Relaxed structures from a DFT study of HI adsorbed on amorphous HfO2 with 6.7 OH per nm²

They can include metastable forms and reference structures, such as a clean host or a free molecule. Learned potentials proposed many of the starting structures, and made any amorphous part.

A slab (H15Hf28IO63), relaxed in r2SCAN+rVV10 with the first 49 atoms held:
107
Lattice="11.0452 0 0 -0.3012 10.8186 0 0 0 30" pbc="T T F"
H 3.936 6.808 5
O 4.146 7.473 5.655
H 0.503 1.544 6.021
H 2.618 3.776 6.006
O 1.034 0.885 6.479
O 1.971 3.436 6.627
H 6.892 8.544 6.691
O 1.544 9.102 6.869
O 9.528 8.735 7.066
Hf 3.057 7.979 7.209
H 4.377 10.627 7.22
O 2.018 6.307 7.3
O 4.565 9.685 7.311
O 6.901 8.257 7.61
Hf -0.088 9.996 7.559
O 10.165 4.413 7.75
Hf 2.333 1.742 7.914
O 4.261 1.958 7.916
Hf 1.026 4.792 7.981
H 6.879 6.044 7.958
O 9.872 0.572 8.287
O 6.962 5.309 8.578
O 7.571 2.533 8.751
Hf 8.725 8.243 8.782
O 1.72 0.124 8.932
Hf 5.617 9.168 9.042
O 1.548 3.061 9.13
Hf 8.717 4.309 9.109
O 3.958 7.954 9.117
Hf 5.618 2.347 9.356
O 9.403 6.454 9.389
O 10.53 9.066 9.431
O 5.564 0.263 9.567
Hf 8.797 1.012 9.78
O 7.66 9.826 9.836
O 0.983 5.385 9.872
O 5.046 4.194 9.951
O 6.887 7.56 9.973
O 9.74 2.813 10.215
Hf 6.206 5.764 10.69
O 1.466 8.172 10.661
Hf 0.733 10.249 10.7
Hf -0.152 6.857 10.828
Hf 0.517 3.438 10.92
O 7.726 4.499 10.956
O 4.279 2.079 11.061
O 6.846 1.814 11.203
Hf 3.387 7.977 11.179
O 5.192 9.052 11.168
O 9.938 0.16 11.283
O 0.975 1.477 11.322
O 4.185 6.126 11.352
Hf 5.141 0.3 11.638
O 10.293 5.055 11.609
O 2.769 10.195 11.555
Hf 7.402 8.729 11.742
Hf 4.036 3.955 11.84
O 9.416 8.081 11.775
O 2.07 3.985 12.168
O 6.763 6.937 12.485
O 6.659 10.46 12.525
Hf 7.487 3.141 12.596
O 5.82 4.313 12.607
O 0.404 9.922 12.739
O 0.376 6.893 12.934
Hf 10.792 1.094 12.952
O -0.065 3.148 13.123
O 3.004 8.116 13.232
O 8.846 1.676 13.272
O 4.453 0.075 13.542
Hf 10.237 5.12 13.598
Hf 10.201 8.525 13.735
O 3.857 2.793 13.825
O 8.289 4.697 13.796
O 8.056 8.861 13.812
Hf 2.243 10.087 13.756
H 5.827 4.889 13.942
O 1.567 1.202 14.005
O 6.516 1.891 14.033
Hf 1.855 3.297 14.14
O 3.291 5.261 14.11
Hf 7.832 0.177 14.183
Hf 7.442 6.709 14.371
Hf 1.948 6.798 14.378
O 9.475 6.821 14.627
O 9.673 10.531 14.622
O 0.822 5.041 14.759
O 5.928 5.346 14.861
O 0.994 8.632 14.856
Hf 4.802 1.46 14.979
H 10.354 0.196 15.397
O 3.339 0.013 15.696
O 6.424 0.016 15.697
Hf 4.237 4.884 15.894
O 6.661 7.735 15.887
H 5.984 9.93 16.027
O 2.709 3.388 16.121
O 2.908 6.572 16.219
H 2.679 0.187 16.376
O 5.276 3.032 16.38
H 6.23 3.148 16.474
H 6.117 7.278 16.547
I 10.429 2.374 16.552
H 2.013 3.358 16.794
H 2.992 7.069 17.035
O 4.963 5.803 17.522
H 5.604 5.388 18.104

A slab (H15Hf28IO63), relaxed in r2SCAN+rVV10 with the first 49 atoms held:
107
Lattice="11.0452 0 0 -0.3012 10.8186 0 0 0 30" pbc="T T F"
H 3.936 6.808 5
O 4.146 7.473 5.655
H 0.503 1.544 6.021
H 2.618 3.776 6.006
O 1.034 0.885 6.479
O 1.971 3.436 6.627
H 6.892 8.544 6.691
O 1.544 9.102 6.869
O 9.528 8.735 7.066
Hf 3.057 7.979 7.209
H 4.377 10.627 7.22
O 2.018 6.307 7.3
O 4.565 9.685 7.311
O 6.901 8.257 7.61
Hf -0.088 9.996 7.559
O 10.165 4.413 7.75
Hf 2.333 1.742 7.914
O 4.261 1.958 7.916
Hf 1.026 4.792 7.981
H 6.879 6.044 7.958
O 9.872 0.572 8.287
O 6.962 5.309 8.578
O 7.571 2.533 8.751
Hf 8.725 8.243 8.782
O 1.72 0.124 8.932
Hf 5.617 9.168 9.042
O 1.548 3.061 9.13
Hf 8.717 4.309 9.109
O 3.958 7.954 9.117
Hf 5.618 2.347 9.356
O 9.403 6.454 9.389
O 10.53 9.066 9.431
O 5.564 0.263 9.567
Hf 8.797 1.012 9.78
O 7.66 9.826 9.836
O 0.983 5.385 9.872
O 5.046 4.194 9.951
O 6.887 7.56 9.973
O 9.74 2.813 10.215
Hf 6.206 5.764 10.69
O 1.466 8.172 10.661
Hf 0.733 10.249 10.7
Hf -0.152 6.857 10.828
Hf 0.517 3.438 10.92
O 7.726 4.499 10.956
O 4.279 2.079 11.061
O 6.846 1.814 11.203
Hf 3.387 7.977 11.179
O 5.192 9.052 11.168
O 9.997 0.169 11.226
O 1.006 1.501 11.344
O 4.192 6.128 11.347
O 2.793 10.181 11.536
Hf 5.152 0.289 11.646
O 10.276 5.053 11.627
Hf 4.048 3.963 11.841
O 9.416 8.118 11.81
Hf 7.388 8.736 11.757
O 2.078 3.995 12.15
Hf 7.465 3.096 12.524
O 6.789 6.914 12.499
O 6.695 10.48 12.532
O 5.834 4.345 12.596
O 0.453 9.911 12.724
O 0.402 6.874 12.936
Hf 10.786 1.077 12.977
O 8.856 1.738 13.146
O -0.052 3.171 13.207
O 3.022 8.133 13.245
O 4.424 0.103 13.52
Hf 10.307 5.174 13.612
Hf 10.167 8.625 13.756
Hf 2.242 10.103 13.765
O 3.884 2.821 13.898
H 5.853 4.962 13.901
O 7.943 8.823 13.881
O 6.513 1.911 13.981
O 8.322 4.557 13.99
O 1.558 1.238 14.063
Hf 1.891 3.31 14.113
O 3.277 5.271 14.07
Hf 7.926 0.238 14.217
O 9.639 10.543 14.35
Hf 1.961 6.832 14.38
Hf 7.382 6.878 14.443
O 9.422 6.825 14.593
H 8.304 4.033 14.843
O 0.813 5.047 14.808
O 5.935 5.402 14.834
O 0.987 8.636 14.862
Hf 4.874 1.411 14.99
O 6.087 10.756 15.609
O 3.065 10.802 15.694
Hf 4.25 4.842 15.841
H 5.966 9.835 15.906
O 6.533 7.826 15.965
O 2.583 3.477 16.146
O 2.932 6.545 16.207
H 2.741 0.108 16.414
O 5.214 2.992 16.398
I 8.814 2.408 16.544
H 5.991 7.308 16.585
H 6.157 3.028 16.651
H 1.895 3.765 16.757
H 3.064 7.032 17.025
O 4.973 5.755 17.478
H 5.636 5.333 18.03

A slab (H15Hf28IO63), relaxed in r2SCAN+rVV10 with the first 49 atoms held:
107
Lattice="11.0452 0 0 -0.3012 10.8186 0 0 0 30" pbc="T T F"
H 3.936 6.808 5
O 4.146 7.473 5.655
H 0.503 1.544 6.021
H 2.618 3.776 6.006
O 1.034 0.885 6.479
O 1.971 3.436 6.627
H 6.892 8.544 6.691
O 1.544 9.102 6.869
O 9.528 8.735 7.066
Hf 3.057 7.979 7.209
H 4.377 10.627 7.22
O 2.018 6.307 7.3
O 4.565 9.685 7.311
O 6.901 8.257 7.61
Hf -0.088 9.996 7.559
O 10.165 4.413 7.75
Hf 2.333 1.742 7.914
O 4.261 1.958 7.916
Hf 1.026 4.792 7.981
H 6.879 6.044 7.958
O 9.872 0.572 8.287
O 6.962 5.309 8.578
O 7.571 2.533 8.751
Hf 8.725 8.243 8.782
O 1.72 0.124 8.932
Hf 5.617 9.168 9.042
O 1.548 3.061 9.13
Hf 8.717 4.309 9.109
O 3.958 7.954 9.117
Hf 5.618 2.347 9.356
O 9.403 6.454 9.389
O 10.53 9.066 9.431
O 5.564 0.263 9.567
Hf 8.797 1.012 9.78
O 7.66 9.826 9.836
O 0.983 5.385 9.872
O 5.046 4.194 9.951
O 6.887 7.56 9.973
O 9.74 2.813 10.215
Hf 6.206 5.764 10.69
O 1.466 8.172 10.661
Hf 0.733 10.249 10.7
Hf -0.152 6.857 10.828
Hf 0.517 3.438 10.92
O 7.726 4.499 10.956
O 4.279 2.079 11.061
O 6.846 1.814 11.203
Hf 3.387 7.977 11.179
O 5.192 9.052 11.168
O 10.012 0.181 11.223
O 4.18 6.127 11.343
O 1.051 1.497 11.419
Hf 5.201 0.313 11.632
O 10.279 5.054 11.606
O 2.797 10.151 11.555
Hf 4.025 3.95 11.812
O 9.407 8.124 11.784
Hf 7.373 8.697 11.758
O 2.063 4.069 12.148
O 6.744 6.898 12.476
O 6.709 10.469 12.509
Hf 7.463 3.171 12.597
O 5.781 4.317 12.608
O 0.475 9.937 12.742
O 0.38 6.894 12.919
Hf 10.723 1.084 12.959
O -0.032 3.17 13.149
O 8.824 1.729 13.173
O 3.04 8.085 13.257
O 4.458 0.088 13.508
Hf 10.203 5.141 13.597
Hf 10.145 8.599 13.729
Hf 2.314 9.964 13.708
O 3.798 2.761 13.832
O 8.261 4.721 13.795
O 7.936 8.771 13.848
O 6.521 1.911 14.041
H 5.768 4.919 13.951
Hf 1.857 3.46 14.134
O 3.225 5.234 14.149
Hf 7.897 0.18 14.178
O 1.482 1.207 14.251
O 9.611 10.523 14.318
Hf 7.429 6.732 14.4
Hf 1.892 6.815 14.408
O 9.472 6.847 14.615
O 0.776 5.101 14.8
O 5.866 5.371 14.866
O 1.01 8.636 14.856
Hf 4.826 1.444 14.958
H 1.109 1.118 15.153
O 6.448 0.003 15.67
O 3.094 10.733 15.652
Hf 4.217 4.889 15.942
O 6.685 7.675 15.985
H 6.018 9.928 16.03
O 2.635 3.451 16.151
O 2.914 6.601 16.23
O 5.222 3.017 16.389
I 10.26 2.457 16.47
H 6.173 3.121 16.517
H 2.569 10.682 16.456
H 6.145 7.207 16.639
H 1.917 3.472 16.801
H 2.994 7.097 17.048
O 4.93 5.765 17.59
H 5.542 5.346 18.198

A slab (H15Hf28IO63), relaxed in r2SCAN+rVV10 with the first 49 atoms held:
107
Lattice="11.0452 0 0 -0.3012 10.8186 0 0 0 30" pbc="T T F"
H 3.936 6.808 5
O 4.146 7.473 5.655
H 0.503 1.544 6.021
H 2.618 3.776 6.006
O 1.034 0.885 6.479
O 1.971 3.436 6.627
H 6.892 8.544 6.691
O 1.544 9.102 6.869
O 9.528 8.735 7.066
Hf 3.057 7.979 7.209
H 4.377 10.627 7.22
O 2.018 6.307 7.3
O 4.565 9.685 7.311
O 6.901 8.257 7.61
Hf -0.088 9.996 7.559
O 10.165 4.413 7.75
Hf 2.333 1.742 7.914
O 4.261 1.958 7.916
Hf 1.026 4.792 7.981
H 6.879 6.044 7.958
O 9.872 0.572 8.287
O 6.962 5.309 8.578
O 7.571 2.533 8.751
Hf 8.725 8.243 8.782
O 1.72 0.124 8.932
Hf 5.617 9.168 9.042
O 1.548 3.061 9.13
Hf 8.717 4.309 9.109
O 3.958 7.954 9.117
Hf 5.618 2.347 9.356
O 9.403 6.454 9.389
O 10.53 9.066 9.431
O 5.564 0.263 9.567
Hf 8.797 1.012 9.78
O 7.66 9.826 9.836
O 0.983 5.385 9.872
O 5.046 4.194 9.951
O 6.887 7.56 9.973
O 9.74 2.813 10.215
Hf 6.206 5.764 10.69
O 1.466 8.172 10.661
Hf 0.733 10.249 10.7
Hf -0.152 6.857 10.828
Hf 0.517 3.438 10.92
O 7.726 4.499 10.956
O 4.279 2.079 11.061
O 6.846 1.814 11.203
Hf 3.387 7.977 11.179
O 5.192 9.052 11.168
O 9.966 0.162 11.254
O 0.984 1.48 11.339
O 4.175 6.113 11.329
O 2.798 10.177 11.548
Hf 5.155 0.299 11.635
O 10.296 5.038 11.598
Hf 7.383 8.699 11.749
Hf 4.026 4.005 11.769
O 9.406 8.093 11.792
O 2.089 3.874 12.162
O 6.739 6.883 12.47
O 6.689 10.459 12.499
Hf 7.483 3.125 12.597
O 5.776 4.244 12.607
O 0.452 9.903 12.728
O 0.393 6.872 12.917
Hf 10.791 1.062 12.987
O 8.858 1.719 13.231
O -0.07 3.153 13.227
O 3.023 8.112 13.24
O 4.429 0.158 13.528
Hf 10.232 5.15 13.585
O 8.289 4.675 13.826
Hf 10.16 8.593 13.751
O 7.944 8.763 13.84
Hf 2.249 10.086 13.759
H 5.808 4.86 13.924
O 3.215 5.202 14.013
O 1.571 1.223 14.072
O 6.569 1.873 14.097
Hf 7.92 0.137 14.151
Hf 1.864 3.324 14.163
O 3.897 2.854 14.299
Hf 7.421 6.697 14.382
Hf 1.938 6.802 14.372
O 9.633 10.52 14.388
O 9.46 6.833 14.617
O 0.76 5.052 14.813
O 5.894 5.3 14.845
O 0.997 8.619 14.858
Hf 4.932 1.326 15.086
O 3.118 10.678 15.707
O 6.231 10.691 15.701
Hf 4.195 4.675 15.802
O 6.637 7.643 15.958
H 6.133 9.762 15.984
O 2.362 3.586 16.247
O 2.965 6.462 16.165
H 6.06 7.132 16.547
H 2.52 10.723 16.459
O 5.075 2.816 16.603
I 8.869 2.981 16.569
H 1.689 4.155 16.639
H 3.175 6.926 16.979
H 5.754 2.868 17.279
O 4.923 5.554 17.478
H 9.558 2.377 17.908
H 5.613 5.187 18.031

A slab (H15Hf28IO63), relaxed in r2SCAN+rVV10 with the first 49 atoms held:
107
Lattice="11.0452 0 0 -0.3012 10.8186 0 0 0 30" pbc="T T F"
H 3.936 6.808 5
O 4.146 7.473 5.655
H 0.503 1.544 6.021
H 2.618 3.776 6.006
O 1.034 0.885 6.479
O 1.971 3.436 6.627
H 6.892 8.544 6.691
O 1.544 9.102 6.869
O 9.528 8.735 7.066
Hf 3.057 7.979 7.209
H 4.377 10.627 7.22
O 2.018 6.307 7.3
O 4.565 9.685 7.311
O 6.901 8.257 7.61
Hf -0.088 9.996 7.559
O 10.165 4.413 7.75
Hf 2.333 1.742 7.914
O 4.261 1.958 7.916
Hf 1.026 4.792 7.981
H 6.879 6.044 7.958
O 9.872 0.572 8.287
O 6.962 5.309 8.578
O 7.571 2.533 8.751
Hf 8.725 8.243 8.782
O 1.72 0.124 8.932
Hf 5.617 9.168 9.042
O 1.548 3.061 9.13
Hf 8.717 4.309 9.109
O 3.958 7.954 9.117
Hf 5.618 2.347 9.356
O 9.403 6.454 9.389
O 10.53 9.066 9.431
O 5.564 0.263 9.567
Hf 8.797 1.012 9.78
O 7.66 9.826 9.836
O 0.983 5.385 9.872
O 5.046 4.194 9.951
O 6.887 7.56 9.973
O 9.74 2.813 10.215
Hf 6.206 5.764 10.69
O 1.466 8.172 10.661
Hf 0.733 10.249 10.7
Hf -0.152 6.857 10.828
Hf 0.517 3.438 10.92
O 7.726 4.499 10.956
O 4.279 2.079 11.061
O 6.846 1.814 11.203
Hf 3.387 7.977 11.179
O 5.192 9.052 11.168
O 9.968 0.152 11.258
O 0.984 1.472 11.336
O 4.167 6.117 11.336
O 2.803 10.188 11.539
Hf 5.182 0.318 11.623
O 10.307 5.046 11.604
Hf 7.356 8.696 11.74
Hf 4.032 3.993 11.785
O 9.386 8.089 11.766
O 2.087 3.879 12.159
O 6.723 6.882 12.47
O 6.691 10.462 12.493
Hf 7.477 3.124 12.629
O 5.779 4.252 12.619
O 0.465 9.868 12.747
O 0.379 6.906 12.938
Hf 10.788 1.051 12.986
O 8.863 1.717 13.247
O -0.07 3.14 13.218
O 2.976 8.139 13.24
O 4.433 0.245 13.485
Hf 10.228 5.149 13.586
Hf 10.079 8.584 13.698
Hf 2.315 10.157 13.714
O 8.284 4.689 13.81
O 7.936 8.756 13.811
O 1.577 1.212 14.048
H 5.776 4.861 13.965
O 3.253 5.186 13.98
Hf 7.908 0.139 14.15
O 6.579 1.87 14.109
Hf 1.881 3.29 14.16
O 3.897 2.834 14.266
Hf 2.01 6.693 14.317
Hf 7.405 6.673 14.381
O 9.621 10.506 14.379
O 9.447 6.837 14.605
O 0.773 5.029 14.783
O 5.87 5.313 14.875
O 0.965 8.618 14.957
Hf 4.936 1.336 15.129
O 3.177 10.649 15.639
O 6.235 10.699 15.696
Hf 4.191 4.697 15.882
O 6.658 7.681 15.929
H 0.986 8.767 15.942
H 6.137 9.781 16.015
O 2.964 6.49 16.118
O 2.372 3.582 16.221
H 2.811 10.327 16.494
O 5.07 2.827 16.595
H 6.16 7.209 16.607
H 1.694 4.078 16.696
H 2.804 7.07 16.904
H 5.438 2.924 17.477
O 4.879 5.319 17.617
H 4.581 6.004 18.217
I 1.847 8.844 18.205

A slab (H15Hf28IO63), relaxed in r2SCAN+rVV10 with the first 49 atoms held:
107
Lattice="11.0452 0 0 -0.3012 10.8186 0 0 0 30" pbc="T T F"
H 3.936 6.808 5
O 4.146 7.473 5.655
H 0.503 1.544 6.021
H 2.618 3.776 6.006
O 1.034 0.885 6.479
O 1.971 3.436 6.627
H 6.892 8.544 6.691
O 1.544 9.102 6.869
O 9.528 8.735 7.066
Hf 3.057 7.979 7.209
H 4.377 10.627 7.22
O 2.018 6.307 7.3
O 4.565 9.685 7.311
O 6.901 8.257 7.61
Hf -0.088 9.996 7.559
O 10.165 4.413 7.75
Hf 2.333 1.742 7.914
O 4.261 1.958 7.916
Hf 1.026 4.792 7.981
H 6.879 6.044 7.958
O 9.872 0.572 8.287
O 6.962 5.309 8.578
O 7.571 2.533 8.751
Hf 8.725 8.243 8.782
O 1.72 0.124 8.932
Hf 5.617 9.168 9.042
O 1.548 3.061 9.13
Hf 8.717 4.309 9.109
O 3.958 7.954 9.117
Hf 5.618 2.347 9.356
O 9.403 6.454 9.389
O 10.53 9.066 9.431
O 5.564 0.263 9.567
Hf 8.797 1.012 9.78
O 7.66 9.826 9.836
O 0.983 5.385 9.872
O 5.046 4.194 9.951
O 6.887 7.56 9.973
O 9.74 2.813 10.215
Hf 6.206 5.764 10.69
O 1.466 8.172 10.661
Hf 0.733 10.249 10.7
Hf -0.152 6.857 10.828
Hf 0.517 3.438 10.92
O 7.726 4.499 10.956
O 4.279 2.079 11.061
O 6.846 1.814 11.203
Hf 3.387 7.977 11.179
O 5.192 9.052 11.168
O 9.976 0.152 11.235
O 0.98 1.473 11.335
O 4.187 6.11 11.333
Hf 5.161 0.292 11.64
O 10.292 5.033 11.598
O 2.809 10.164 11.554
Hf 4.028 4.002 11.781
O 9.397 8.086 11.792
Hf 7.366 8.728 11.779
O 2.089 3.847 12.166
Hf 7.549 3.159 12.525
O 6.735 6.889 12.472
O 5.797 4.188 12.603
O 6.655 10.477 12.598
O 0.458 9.881 12.71
O 0.4 6.851 12.912
Hf 10.772 1.051 12.979
O 8.808 1.657 13.191
O 10.954 3.135 13.212
O 3.04 8.098 13.234
O 4.401 0.228 13.53
Hf 10.235 5.131 13.594
Hf 10.171 8.551 13.742
Hf 2.23 10.06 13.731
O 8.283 4.681 13.775
H 5.833 4.796 13.935
O 7.955 8.75 13.86
O 3.24 5.163 13.992
O 1.561 1.2 14.055
Hf 1.856 3.293 14.171
Hf 7.989 0.103 14.277
O 6.59 1.995 14.276
O 3.883 2.808 14.341
O 9.677 10.47 14.349
Hf 7.416 6.668 14.381
Hf 1.963 6.766 14.365
O 9.46 6.808 14.62
O 0.779 5.03 14.802
O 5.913 5.242 14.849
O 1.017 8.592 14.834
H 7.077 2.439 15.016
Hf 4.788 1.232 15.2
O 6.054 10.581 15.583
O 3.019 10.648 15.742
Hf 4.21 4.628 15.808
H 5.965 9.644 15.85
O 6.574 7.625 15.916
O 2.999 6.44 16.139
O 2.385 3.534 16.246
H 6.042 7.111 16.543
H 2.369 10.65 16.45
O 5.131 2.767 16.612
I 8.835 1.983 16.664
H 1.706 4.009 16.738
H 3.174 6.869 16.98
H 5.926 2.802 17.161
O 4.909 5.497 17.484
H 5.526 5.097 18.099

A slab (H15Hf28IO63), relaxed in r2SCAN+rVV10 with the first 49 atoms held:
107
Lattice="11.0452 0 0 -0.3012 10.8186 0 0 0 30" pbc="T T F"
H 3.936 6.808 5
O 4.146 7.473 5.655
H 0.503 1.544 6.021
H 2.618 3.776 6.006
O 1.034 0.885 6.479
O 1.971 3.436 6.627
H 6.892 8.544 6.691
O 1.544 9.102 6.869
O 9.528 8.735 7.066
Hf 3.057 7.979 7.209
H 4.377 10.627 7.22
O 2.018 6.307 7.3
O 4.565 9.685 7.311
O 6.901 8.257 7.61
Hf -0.088 9.996 7.559
O 10.165 4.413 7.75
Hf 2.333 1.742 7.914
O 4.261 1.958 7.916
Hf 1.026 4.792 7.981
H 6.879 6.044 7.958
O 9.872 0.572 8.287
O 6.962 5.309 8.578
O 7.571 2.533 8.751
Hf 8.725 8.243 8.782
O 1.72 0.124 8.932
Hf 5.617 9.168 9.042
O 1.548 3.061 9.13
Hf 8.717 4.309 9.109
O 3.958 7.954 9.117
Hf 5.618 2.347 9.356
O 9.403 6.454 9.389
O 10.53 9.066 9.431
O 5.564 0.263 9.567
Hf 8.797 1.012 9.78
O 7.66 9.826 9.836
O 0.983 5.385 9.872
O 5.046 4.194 9.951
O 6.887 7.56 9.973
O 9.74 2.813 10.215
Hf 6.206 5.764 10.69
O 1.466 8.172 10.661
Hf 0.733 10.249 10.7
Hf -0.152 6.857 10.828
Hf 0.517 3.438 10.92
O 7.726 4.499 10.956
O 4.279 2.079 11.061
O 6.846 1.814 11.203
Hf 3.387 7.977 11.179
O 5.192 9.052 11.168
O 9.929 0.214 11.294
O 1.004 1.475 11.338
O 4.176 6.114 11.336
O 2.781 10.167 11.532
Hf 5.188 0.302 11.65
O 10.292 5.037 11.598
Hf 4.01 3.965 11.802
O 9.401 8.106 11.801
Hf 7.382 8.705 11.762
O 2.06 3.982 12.152
O 6.748 6.889 12.475
O 6.743 10.483 12.521
Hf 7.395 3.188 12.571
O 5.775 4.321 12.599
O 0.447 9.892 12.719
O 0.382 6.861 12.921
Hf 10.839 1.039 12.996
O -0.059 3.133 13.198
O 3.003 8.089 13.242
O 8.878 1.829 13.402
O 4.431 0.054 13.506
Hf 10.228 5.14 13.588
Hf 2.251 10.047 13.75
O 8.282 4.674 13.779
Hf 10.153 8.583 13.758
O 3.865 2.788 13.917
H 5.775 4.901 13.947
O 7.913 8.747 13.882
O 6.501 1.818 13.99
O 1.564 1.21 14.058
Hf 1.874 3.32 14.123
O 3.234 5.218 14.091
Hf 7.857 0.068 14.286
H 9.02 2.267 14.294
O 9.602 10.503 14.321
Hf 7.423 6.7 14.399
Hf 1.914 6.785 14.385
O 9.462 6.819 14.617
O 0.769 5.013 14.809
O 5.886 5.326 14.864
O 0.977 8.609 14.854
Hf 4.841 1.38 14.981
O 6.022 10.614 15.619
O 3.049 10.751 15.677
Hf 4.212 4.794 15.88
H 5.876 9.708 15.944
O 6.639 7.638 15.972
O 2.549 3.432 16.167
O 2.91 6.514 16.21
H 2.708 0.067 16.381
O 5.192 2.933 16.416
I 8.839 2.107 16.616
H 6.104 7.143 16.612
H 6.136 2.978 16.652
H 1.858 3.717 16.776
H 3.024 7.002 17.03
O 4.917 5.671 17.535
H 5.55 5.232 18.109

A slab (H15Hf28IO63), relaxed in r2SCAN+rVV10 with the first 49 atoms held:
107
Lattice="11.0452 0 0 -0.3012 10.8186 0 0 0 30" pbc="T T F"
H 3.936 6.808 5
O 4.146 7.473 5.655
H 0.503 1.544 6.021
H 2.618 3.776 6.006
O 1.034 0.885 6.479
O 1.971 3.436 6.627
H 6.892 8.544 6.691
O 1.544 9.102 6.869
O 9.528 8.735 7.066
Hf 3.057 7.979 7.209
H 4.377 10.627 7.22
O 2.018 6.307 7.3
O 4.565 9.685 7.311
O 6.901 8.257 7.61
Hf -0.088 9.996 7.559
O 10.165 4.413 7.75
Hf 2.333 1.742 7.914
O 4.261 1.958 7.916
Hf 1.026 4.792 7.981
H 6.879 6.044 7.958
O 9.872 0.572 8.287
O 6.962 5.309 8.578
O 7.571 2.533 8.751
Hf 8.725 8.243 8.782
O 1.72 0.124 8.932
Hf 5.617 9.168 9.042
O 1.548 3.061 9.13
Hf 8.717 4.309 9.109
O 3.958 7.954 9.117
Hf 5.618 2.347 9.356
O 9.403 6.454 9.389
O 10.53 9.066 9.431
O 5.564 0.263 9.567
Hf 8.797 1.012 9.78
O 7.66 9.826 9.836
O 0.983 5.385 9.872
O 5.046 4.194 9.951
O 6.887 7.56 9.973
O 9.74 2.813 10.215
Hf 6.206 5.764 10.69
O 1.466 8.172 10.661
Hf 0.733 10.249 10.7
Hf -0.152 6.857 10.828
Hf 0.517 3.438 10.92
O 7.726 4.499 10.956
O 4.279 2.079 11.061
O 6.846 1.814 11.203
Hf 3.387 7.977 11.179
O 5.192 9.052 11.168
O 9.951 0.166 11.264
O 0.974 1.475 11.338
O 4.17 6.114 11.326
O 2.798 10.173 11.544
Hf 5.156 0.303 11.637
O 10.293 5.036 11.583
Hf 4.018 4.003 11.761
O 9.4 8.101 11.82
Hf 7.374 8.679 11.765
O 2.082 3.86 12.163
O 6.758 6.864 12.46
O 6.681 10.44 12.525
Hf 7.475 3.115 12.609
O 5.774 4.252 12.587
O 0.45 9.91 12.734
O 0.423 6.859 12.894
Hf 10.774 1.056 12.986
O -0.084 3.148 13.22
O 8.847 1.716 13.284
O 3.032 8.13 13.253
O 4.387 0.257 13.502
Hf 10.257 5.145 13.565
O 8.296 4.705 13.804
H 5.757 4.941 13.819
Hf 10.17 8.601 13.766
Hf 2.256 10.107 13.767
O 7.885 8.713 13.921
O 3.207 5.224 13.963
O 1.561 1.233 14.064
O 6.537 1.872 14.061
Hf 7.883 0.136 14.179
Hf 1.851 3.311 14.16
O 3.896 2.914 14.287
Hf 7.499 6.629 14.38
Hf 1.934 6.82 14.374
O 9.598 10.504 14.381
O 9.526 6.823 14.587
O 5.838 5.387 14.749
O 0.77 5.048 14.806
O 0.99 8.616 14.854
Hf 4.911 1.361 15.111
Hf 4.175 4.709 15.698
O 3.138 10.708 15.679
O 6.538 0.032 15.784
O 2.377 3.631 16.229
O 3.007 6.461 16.171
O 7.097 7.022 16.319
H 5.99 10.129 16.402
O 5.081 2.92 16.546
H 3.053 10.251 16.53
H 1.7 4.179 16.642
H 3.301 7.152 16.803
H 7.02 7.829 16.838
H 6.112 6.117 16.961
H 5.616 3.02 17.337
O 5.329 5.558 17.37
H 4.919 6.221 17.959
I 4.627 8.837 18.167

A slab (H15Hf28IO63), relaxed in r2SCAN+rVV10 with the first 49 atoms held:
107
Lattice="11.0452 0 0 -0.3012 10.8186 0 0 0 30" pbc="T T F"
H 3.936 6.808 5
O 4.146 7.473 5.655
H 0.503 1.544 6.021
H 2.618 3.776 6.006
O 1.034 0.885 6.479
O 1.971 3.436 6.627
H 6.892 8.544 6.691
O 1.544 9.102 6.869
O 9.528 8.735 7.066
Hf 3.057 7.979 7.209
H 4.377 10.627 7.22
O 2.018 6.307 7.3
O 4.565 9.685 7.311
O 6.901 8.257 7.61
Hf -0.088 9.996 7.559
O 10.165 4.413 7.75
Hf 2.333 1.742 7.914
O 4.261 1.958 7.916
Hf 1.026 4.792 7.981
H 6.879 6.044 7.958
O 9.872 0.572 8.287
O 6.962 5.309 8.578
O 7.571 2.533 8.751
Hf 8.725 8.243 8.782
O 1.72 0.124 8.932
Hf 5.617 9.168 9.042
O 1.548 3.061 9.13
Hf 8.717 4.309 9.109
O 3.958 7.954 9.117
Hf 5.618 2.347 9.356
O 9.403 6.454 9.389
O 10.53 9.066 9.431
O 5.564 0.263 9.567
Hf 8.797 1.012 9.78
O 7.66 9.826 9.836
O 0.983 5.385 9.872
O 5.046 4.194 9.951
O 6.887 7.56 9.973
O 9.74 2.813 10.215
Hf 6.206 5.764 10.69
O 1.466 8.172 10.661
Hf 0.733 10.249 10.7
Hf -0.152 6.857 10.828
Hf 0.517 3.438 10.92
O 7.726 4.499 10.956
O 4.279 2.079 11.061
O 6.846 1.814 11.203
Hf 3.387 7.977 11.179
O 5.192 9.052 11.168
O 10.028 0.178 11.205
O 4.179 6.122 11.338
O 1.059 1.509 11.443
O 2.782 10.12 11.539
Hf 5.246 0.321 11.645
O 10.286 5.045 11.6
Hf 4.026 3.955 11.793
O 9.411 8.121 11.794
Hf 7.37 8.715 11.776
O 2.06 4.057 12.139
O 6.739 6.909 12.482
Hf 7.458 3.163 12.604
O 5.774 4.316 12.595
O 6.713 10.47 12.553
O 0.47 9.941 12.747
O 0.38 6.876 12.93
Hf 10.712 1.08 12.952
O 8.82 1.718 13.127
O -0.051 3.171 13.21
O 3.027 8.066 13.269
O 4.377 0.141 13.463
Hf 10.193 5.15 13.589
Hf 10.135 8.598 13.739
Hf 2.307 9.933 13.682
O 8.258 4.729 13.776
O 3.8 2.794 13.929
H 5.77 4.918 13.918
O 7.954 8.771 13.87
O 6.481 1.891 13.996
Hf 1.865 3.474 14.118
O 3.194 5.24 14.126
Hf 7.923 0.221 14.27
O 1.417 1.266 14.315
O 9.637 10.531 14.326
Hf 7.419 6.736 14.4
Hf 1.871 6.801 14.438
O 9.466 6.843 14.629
O 0.733 5.071 14.849
O 5.861 5.359 14.841
O 0.995 8.623 14.868
Hf 4.842 1.39 14.972
H 1.204 1.039 15.231
O 3.046 10.701 15.624
O 6.015 10.681 15.566
Hf 4.228 4.814 15.898
H 5.908 9.761 15.865
O 6.613 7.685 15.957
O 2.521 3.486 16.181
O 2.907 6.531 16.244
O 5.172 2.946 16.419
H 2.638 10.486 16.466
I 8.861 2.084 16.557
H 6.085 7.197 16.606
H 6.119 2.974 16.654
H 1.842 3.812 16.783
H 3.031 6.998 17.074
O 4.93 5.689 17.551
H 5.578 5.262 18.117
